Relaxed surfaces of BiIn2O3F3 (P-1)

Miller indices refer to the conventional cell with roughly a = 5.5 Å, b = 5.5 Å, c = 8.4 Å, alpha = 92.3°, beta = 109.4°, gamma = 83.0°. A slab's termination, or an adsorbate's site, needn't be the most stable one. Unless it was free, the lattice is the bulk crystal's, which may come from another functional.

A (001) slab (4 Bi, 12 F, 8 In and 12 O atoms), relaxed in r2SCAN:
36
Lattice="5.5023 0 0 0.7872 5.572 0 0 0 30.1848" pbc="T T F"
Bi 4.342 3.967 7.568
F 4.589 0.181 8.287
F 2.735 5.243 8.434
O 5.92 3.013 8.532
O 3.328 2.738 8.882
In 4.864 1.639 9.874
In 1.835 3.855 9.869
O 0.966 5.532 10.925
F 3.236 1.498 11.231
F 3.489 4.415 11.164
O 0.641 2.71 11.303
In 1.565 0.955 12.363
In 5.229 4.34 12.401
F 4.184 2.887 13.52
O 3.07 0 13.637
O 1.101 5.296 13.702
F 1.404 2.337 13.929
Bi 2.638 4.236 15.028
Bi 4.608 1.056 15.157
F 5.843 2.956 16.256
O 4.176 5.293 16.548
O 1.43 5.569 16.483
F 3.062 2.405 16.664
In 2.017 0.953 17.784
In 5.681 4.338 17.822
O 1.103 2.583 18.882
F 3.757 0.878 19.021
F 4.01 3.795 18.954
O 1.565 5.333 19.259
In 5.412 1.438 20.315
In 2.382 3.653 20.311
O 3.918 2.555 21.303
O 1.327 2.279 21.653
F 4.511 0.049 21.75
F 2.658 5.112 21.898
Bi 2.904 1.326 22.617
